Relaxed structures: R-3m RbNdS2(10-11) on Fd-3m Si(110)

4 cells of RbNdS2(10-11) on 6 of Si(110), with [01-1-1] along [1-10]; the film is strained by +0.9% and −4.4% in the plane and +0.7% along its normal. The learned potential PET-MAD placed the film on the substrate, for up to three pairs of terminations. DFT then relaxed up to 6 Å on each side of the interface, with the rest of the substrate held and the rest of the film rigid, and the same atoms of each slab alone.

The interface (12 H, 24 Nd, 24 Rb, 48 S and 144 Si atoms), relaxed in r2SCAN+rVV10:
252
Lattice="-7.6806 0 0 -3.8403 -16.293 0 0 0 60.48" pbc="T T F"
H -7.673 -14.07 7.409
H -3.832 -14.07 7.409
H -9.589 -11.713 7.409
H -5.749 -11.713 7.409
H -7.673 -8.639 7.409
H -3.832 -8.639 7.409
H -5.749 -6.282 7.409
H -1.909 -6.282 7.409
H -7.673 -3.208 7.409
H -3.832 -3.208 7.409
H -5.749 -0.851 7.409
H -1.909 -0.851 7.409
Si -9.593 -16.273 8.624
Si -5.753 -16.273 8.624
Si -7.672 -14.938 8.626
Si -3.832 -14.938 8.626
Si -9.593 -10.842 8.624
Si -5.753 -10.842 8.624
Si -7.672 -9.507 8.626
Si -3.832 -9.507 8.626
Si -5.753 -5.411 8.624
Si -1.913 -5.411 8.624
Si -7.672 -4.076 8.626
Si -3.832 -4.076 8.626
Si -7.675 -13.57 10.525
Si -3.834 -13.57 10.525
Si -9.594 -12.216 10.524
Si -5.754 -12.216 10.524
Si -7.675 -8.139 10.525
Si -3.834 -8.139 10.525
Si -5.754 -6.785 10.524
Si -1.913 -6.785 10.524
Si -7.675 -2.708 10.525
Si -3.834 -2.708 10.525
Si -5.754 -1.354 10.524
Si -1.914 -1.354 10.524
Si -9.598 -16.289 12.439
Si -5.758 -16.289 12.439
Si -7.677 -14.934 12.437
Si -3.836 -14.934 12.437
Si -9.598 -10.858 12.439
Si -5.758 -10.858 12.439
Si -7.677 -9.503 12.437
Si -3.836 -9.503 12.437
Si -5.758 -5.427 12.439
Si -1.918 -5.427 12.439
Si -7.677 -4.072 12.437
Si -3.836 -4.072 12.437
Si -7.681 -13.578 14.352
Si -3.84 -13.578 14.352
Si -9.601 -12.22 14.352
Si -5.76 -12.22 14.352
Si -7.681 -8.146 14.352
Si -3.84 -8.146 14.352
Si -5.76 -6.789 14.352
Si -1.92 -6.789 14.352
Si -7.681 -2.716 14.352
Si -3.84 -2.716 14.352
Si -5.76 -1.358 14.352
Si -1.92 -1.358 14.352
Si -7.681 -14.935 16.272
Si -3.84 -14.935 16.272
Si -9.601 -10.862 16.272
Si -5.76 -10.862 16.272
Si -7.681 -9.504 16.272
Si -3.84 -9.504 16.272
Si -5.76 -5.431 16.272
Si -1.92 -5.431 16.272
Si -7.681 -4.073 16.272
Si -3.84 -4.073 16.272
Si -5.76 0 16.272
Si -1.92 0 16.272
Si -7.681 -13.578 18.192
Si -3.84 -13.578 18.192
Si -9.601 -12.22 18.192
Si -5.76 -12.22 18.192
Si -7.681 -8.146 18.192
Si -3.84 -8.146 18.192
Si -5.76 -6.789 18.192
Si -1.92 -6.789 18.192
Si -7.681 -2.716 18.192
Si -3.84 -2.716 18.192
Si -5.76 -1.358 18.192
Si -1.92 -1.358 18.192
Si -7.681 -14.935 20.113
Si -3.84 -14.935 20.113
Si -9.601 -10.862 20.113
Si -5.76 -10.862 20.113
Si -7.681 -9.504 20.113
Si -3.84 -9.504 20.113
Si -5.76 -5.431 20.113
Si -1.92 -5.431 20.113
Si -7.681 -4.073 20.113
Si -3.84 -4.073 20.113
Si -5.76 0 20.113
Si -1.92 0 20.113
Si -7.681 -13.578 22.033
Si -3.84 -13.578 22.033
Si -9.601 -12.22 22.033
Si -5.76 -12.22 22.033
Si -7.681 -8.146 22.033
Si -3.84 -8.146 22.033
Si -5.76 -6.789 22.033
Si -1.92 -6.789 22.033
Si -7.681 -2.716 22.033
Si -3.84 -2.716 22.033
Si -5.76 -1.358 22.033
Si -1.92 -1.358 22.033
Si -7.681 -14.935 23.953
Si -3.84 -14.935 23.953
Si -9.601 -10.862 23.953
Si -5.76 -10.862 23.953
Si -7.681 -9.504 23.953
Si -3.84 -9.504 23.953
Si -5.76 -5.431 23.953
Si -1.92 -5.431 23.953
Si -7.681 -4.073 23.953
Si -3.84 -4.073 23.953
Si -5.76 0 23.953
Si -1.92 0 23.953
Si -3.841 -2.701 25.846
Si -7.689 -13.607 25.886
Si -3.857 -13.578 25.88
Si -9.598 -12.226 25.866
Si -5.779 -12.211 25.897
Si -3.844 -8.154 25.902
Si -7.657 -8.13 25.93
Si -5.739 -6.757 25.891
Si -1.921 -6.795 25.864
Si -7.699 -2.735 25.876
Si -5.783 -1.384 25.865
Si -1.926 -1.356 25.883
Si -7.787 -15.015 27.767
Si -3.878 -14.984 27.76
Si -9.576 -10.777 27.767
Si -5.673 -5.37 27.793
Si -1.952 -5.388 27.769
Si -7.655 -4.101 27.801
Si -3.817 -3.942 27.821
Si -5.843 -0.085 27.805
Si -1.977 -0.005 27.817
Si -5.753 -10.87 27.858
Si -3.847 -9.463 27.874
Si -7.622 -9.445 27.933
Si -9.549 -12.747 28.982
Si -1.986 -7.186 29.239
Si -5.862 -12.486 29.555
Si -7.661 -2.629 29.63
Si -3.832 -13.708 29.718
Si -3.933 -2.579 29.747
Si -7.753 -13.892 29.843
Si -7.499 -7.836 29.781
Si -5.57 -6.535 29.805
Si -1.94 -1.308 29.786
Si -5.783 -1.181 29.888
Si -3.929 -8.277 29.956
Rb -9.18 -10.621 31.18
Rb -2.955 -5.15 31.476
S -7.903 -3.834 31.49
S -6.151 -11.788 31.656
S -1.62 -0.161 31.664
S -7.507 -8.187 31.982
Nd -4.35 -13.839 32.686
Nd -6.953 -1.453 32.699
Nd -5.065 -9.521 32.781
Nd -6.244 -5.617 32.783
S -3.199 -11.389 33.737
S -9.94 -15.304 33.754
S -4.076 -7.104 33.808
S -5.064 -3.261 33.779
Rb -8.081 -12.72 34.323
Rb -3.327 -0.5 34.356
Rb -9.094 -8.63 34.663
Rb -2.307 -4.402 34.708
S -5.414 -14.075 35.345
S -6.28 -9.95 35.32
S -0.52 -1.804 35.334
S -7.322 -5.93 35.374
Nd -10.974 -15.688 36.356
Nd -4.257 -11.651 36.365
Nd -5.206 -7.536 36.393
Nd -6.165 -3.451 36.37
S -9.815 -13.239 37.339
S -3.094 -9.166 37.339
S -4.054 -5.092 37.339
S -5.014 -1.019 37.339
Rb -7.106 -14.658 38.166
Rb -8.067 -10.585 38.166
Rb -9.027 -6.512 38.166
Rb -2.306 -2.438 38.166
S -4.395 -16.078 38.993
S -5.355 -12.004 38.993
S -6.315 -7.931 38.993
S -7.275 -3.858 38.993
Nd -3.24 -13.566 39.974
Nd -4.2 -9.493 39.974
Nd -5.161 -5.42 39.974
Nd -6.12 -1.347 39.974
S -8.805 -15.126 40.954
S -9.765 -11.052 40.954
S -3.044 -6.979 40.954
S -4.004 -2.906 40.954
Rb -7.057 -12.472 41.781
Rb -8.017 -8.398 41.781
Rb -1.296 -4.325 41.781
Rb -2.256 -0.252 41.781
S -4.345 -13.891 42.608
S -5.305 -9.818 42.608
S -6.265 -5.745 42.608
S -7.225 -1.671 42.608
Nd -9.911 -15.453 43.588
Nd -3.19 -11.38 43.588
Nd -4.151 -7.307 43.588
Nd -5.111 -3.233 43.588
S -8.755 -12.939 44.568
S -9.715 -8.866 44.568
S -2.994 -4.793 44.568
S -3.954 -0.719 44.568
Rb -6.047 -14.358 45.396
Rb -7.007 -10.285 45.396
Rb -7.967 -6.212 45.396
Rb -1.246 -2.139 45.396
S -11.015 -15.778 46.223
S -4.295 -11.704 46.223
S -5.255 -7.631 46.223
S -6.215 -3.558 46.223
Nd -9.844 -13.33 47.247
Nd -4.084 -5.184 47.247
Nd -3.144 -9.252 47.26
Nd -5.064 -1.105 47.26
S -7.665 -14.954 48.195
S -8.619 -10.856 48.175
S -1.905 -6.807 48.195
S -2.858 -2.709 48.175
Rb -5.852 -12.258 49.144
Rb -7.772 -4.111 49.144
Rb -4.919 -16.262 49.225
Rb -6.839 -8.115 49.225
S -10.768 -13.614 49.962
S -4.112 -9.521 50.015
S -5.007 -5.467 49.962
S -6.032 -1.374 50.015
Nd -9.544 -11.144 50.798
Nd -3.784 -2.998 50.798
Nd -8.523 -15.166 50.868
Nd -2.762 -7.02 50.868
S -7.589 -12.777 51.877
S -1.829 -4.63 51.877
S -8.639 -8.811 51.965
S -2.879 -0.664 51.965
Rb -5.948 -10.235 52.877
Rb -7.868 -2.088 52.877

The strained slab of R-3m RbNdS2(10-11) alone (24 Nd, 24 Rb and 48 S atoms), relaxed in r2SCAN+rVV10:
96
Lattice="-7.6806 0 0 -3.8403 -16.293 0 0 0 35.84" pbc="T T F"
Rb -8.99 -10.585 6.91
Rb -3.228 -2.438 6.909
S -5.411 -16.174 7.922
S -6.298 -12.002 7.852
S -7.331 -8.027 7.922
S -8.217 -3.855 7.851
Nd -4.54 -13.801 8.996
Nd -6.46 -5.655 8.996
Nd -5.446 -9.679 9.057
Nd -7.365 -1.532 9.057
S -3.198 -11.297 9.784
S -5.118 -3.151 9.785
S -9.99 -15.357 9.852
S -4.23 -7.211 9.852
Rb -8.161 -12.726 10.535
Rb -2.4 -4.582 10.532
Rb -9.144 -8.569 10.612
Rb -3.383 -0.423 10.612
S -5.402 -14.012 11.591
S -6.364 -9.965 11.611
S -7.322 -5.865 11.59
S -0.604 -1.819 11.61
Nd -10.927 -15.647 12.514
Nd -4.188 -11.578 12.506
Nd -5.167 -7.5 12.514
Nd -6.108 -3.431 12.506
S -9.777 -13.202 13.484
S -3.056 -9.129 13.484
S -4.016 -5.055 13.484
S -4.976 -0.982 13.484
Rb -7.069 -14.621 14.312
Rb -8.029 -10.548 14.312
Rb -8.989 -6.474 14.312
Rb -2.268 -2.401 14.312
S -4.357 -16.04 15.138
S -5.317 -11.967 15.138
S -6.277 -7.894 15.138
S -7.237 -3.821 15.138
Nd -3.202 -13.529 16.119
Nd -4.162 -9.456 16.119
Nd -5.122 -5.383 16.119
Nd -6.082 -1.31 16.119
S -8.767 -15.088 17.099
S -9.727 -11.015 17.099
S -3.006 -6.942 17.099
S -3.966 -2.869 17.099
Rb -7.019 -12.434 17.927
Rb -7.979 -8.361 17.927
Rb -1.258 -4.288 17.927
Rb -2.218 -0.215 17.927
S -4.307 -13.854 18.753
S -5.267 -9.781 18.753
S -6.227 -5.707 18.753
S -7.187 -1.634 18.753
Nd -9.873 -15.416 19.734
Nd -3.152 -11.343 19.734
Nd -4.112 -7.269 19.734
Nd -5.073 -3.196 19.734
S -8.717 -12.902 20.714
S -9.677 -8.829 20.714
S -2.956 -4.755 20.714
S -3.916 -0.682 20.714
Rb -6.009 -14.321 21.542
Rb -6.969 -10.248 21.542
Rb -7.929 -6.175 21.542
Rb -1.208 -2.102 21.542
S -10.977 -15.741 22.368
S -4.257 -11.667 22.368
S -5.217 -7.594 22.368
S -6.177 -3.521 22.368
Nd -9.806 -13.293 23.392
Nd -3.106 -9.215 23.405
Nd -4.046 -5.146 23.392
Nd -5.026 -1.068 23.405
S -7.627 -14.917 24.341
S -8.581 -10.819 24.32
S -1.867 -6.77 24.341
S -2.82 -2.672 24.32
Rb -5.814 -12.22 25.289
Rb -7.734 -4.074 25.289
Rb -4.881 -16.225 25.37
Rb -6.801 -8.078 25.37
S -10.73 -13.576 26.107
S -4.969 -5.43 26.107
S -4.074 -9.483 26.161
S -5.994 -1.337 26.161
Nd -9.506 -11.107 26.944
Nd -3.746 -2.961 26.944
Nd -8.485 -15.129 27.014
Nd -2.724 -6.983 27.014
S -7.551 -12.74 28.023
S -1.791 -4.593 28.023
S -8.601 -8.774 28.111
S -2.841 -0.627 28.111
Rb -5.91 -10.198 29.023
Rb -7.83 -2.051 29.023
